Relaxed surfaces of HgSe (P3221)

Miller indices refer to the conventional cell with roughly a = 4.3 Å, c = 9.8 Å. A slab's termination, or an adsorbate's site, needn't be the most stable one. Unless it was free, the lattice is the bulk crystal's, which may come from another functional.

A (10-10) slab (12 Hg and 12 Se atoms), relaxed in r2SCAN+rVV10:
24
Lattice="4.2986 0 0 0 9.7935 0 0 0 29.1372" pbc="T T F"
Se 1.068 4.754 6.977
Hg 2.788 6.287 7.939
Se 4.283 8.068 8.857
Hg 1.023 3.276 8.959
Hg 2.729 9.683 9.963
Se 1.048 1.574 10.773
Se 3.203 4.869 10.826
Hg 0.629 6.572 11.53
Hg 3.021 3.232 12.72
Se 2.191 8.175 12.686
Hg 0.628 9.78 13.831
Se 1.031 4.915 14.507
Se 3.18 1.614 14.631
Hg 2.778 6.542 15.306
Hg 0.872 3.297 16.417
Se 0.042 8.148 16.452
Hg 2.778 9.751 17.607
Se 1.054 1.66 18.311
Se 3.197 4.955 18.364
Hg 0.58 6.639 19.175
Hg 3.172 3.253 20.178
Se 2.134 8.254 20.28
Hg 0.638 0.242 21.198
Se 3.217 1.775 22.16

A (11-20) slab (15 Hg and 15 Se atoms), relaxed in r2SCAN+rVV10 with the first 12 atoms held:
30
Lattice="7.4454 0 0 0 9.7935 0 0 0 26.2548" pbc="T T F"
Hg 4.855 0 11.18
Hg 2.591 3.264 11.18
Hg 0 6.529 11.369
Se 5.531 4.897 11.57
Se 1.915 8.161 11.57
Se 3.723 1.632 12.737
Hg 1.132 0 13.329
Hg 6.314 3.264 13.329
Hg 3.723 6.529 13.518
Se 1.808 4.897 13.719
Se 5.637 8.161 13.719
Se 0 1.632 14.886
Se 5.569 4.914 7.218
Se 1.877 8.144 7.218
Hg 0 6.529 7.348
Hg 6.491 3.4 8.964
Hg 0.954 9.658 8.964
Hg 3.723 6.529 9.186
Se 1.875 4.837 9.377
Se 5.57 8.221 9.377
Se 0 1.632 10.463
Hg 4.736 0.06 15.345
Hg 2.709 3.204 15.345
Hg 0 6.529 15.838
Se 5.575 4.897 15.998
Se 1.87 8.161 15.998
Se 3.723 1.632 17.009
Hg 0.955 0.086 17.557
Hg 6.49 3.178 17.557
Se 0 1.632 19.22

A (01-12) slab (15 Hg and 15 Se atoms), relaxed in r2SCAN+rVV10:
30
Lattice="4.2986 0 0 0 12.3023 0 0 0 26.8974" pbc="T T F"
Se 3.374 2.433 6.327
Hg 0.612 0.615 7.087
Se 2.201 11.032 7.469
Hg 0.725 9.029 7.718
Se 3.304 7.228 7.875
Hg 0.163 3.905 7.971
Se 1.188 4.813 10.04
Hg 3.154 7.175 10.381
Se 0.078 0.995 10.481
Hg 2.823 11.323 10.528
Hg 2.739 2.897 10.559
Se 1.089 9.547 10.943
Se 3.205 6.983 12.901
Hg 0.653 5.212 13.328
Se 2.206 3.207 13.449
Hg 0.91 9.358 13.449
Hg 0.653 1.201 13.569
Se 3.205 11.732 13.997
Se 1.089 9.168 15.955
Hg 2.739 3.516 16.338
Se 0.078 5.418 16.416
Hg 2.823 7.393 16.369
Hg 3.154 11.54 16.516
Se 1.188 1.601 16.857
Hg 0.163 2.508 18.927
Se 3.304 11.487 19.022
Hg 0.725 9.687 19.18
Se 2.201 7.684 19.429
Hg 0.612 5.798 19.811
Se 3.374 3.98 20.571
